Relaxed point defects in PrCd2Sb (P4/mmm)

Each is one defect in a periodic cell, named by the atoms that it adds and removes. Nearby atoms may have rearranged, and its site needn't be the most stable one. Unless it was free, the lattice is the bulk crystal's, which may come from another functional.

One interstitial H atom (Cd16HPr8Sb8), relaxed in r2SCAN+rVV10 with the lattice free:
33
Lattice="0 0 -10.0685 -9.0439 -0.0056 5.0342 0.0057 9.0439 -5.0343" pbc="T T T"
Cd -2.246 8.954 -12.612
Sb -2.198 6.743 -10.166
Sb -6.736 6.744 -10.052
Pr -4.465 9.01 -10.079
Cd -0.117 2.008 -7.578
Cd -4.455 2.221 -7.578
Cd -6.789 4.481 -7.578
Cd -2.347 4.585 -7.578
Cd -8.974 6.693 -7.578
Cd -4.525 6.772 -7.578
Cd -0.04 6.892 -7.578
Sb -6.722 2.217 -5.132
Pr -4.473 4.489 -5.061
Sb -6.736 6.744 -5.104
Pr -8.988 9.012 -5.061
Pr -4.465 9.01 -5.077
Sb -2.205 2.237 -5.018
Sb -2.198 6.743 -4.99
Pr -8.975 4.471 -4.828
Cd -6.739 0.005 -2.544
Cd -2.233 0.026 -2.544
Cd -4.51 2.234 -2.544
H -8.399 3.895 -2.544
Cd -2.154 4.475 -2.544
Cd -6.508 4.656 -2.544
Cd -4.41 6.791 -2.544
Cd -6.721 8.994 -2.544
Pr -8.975 4.471 -0.26
Sb -2.205 2.237 -0.07
Sb -6.722 2.217 0.044
Pr -4.473 4.489 -0.026
Pr -8.988 9.012 -0.027
Cd -8.986 2.284 2.49
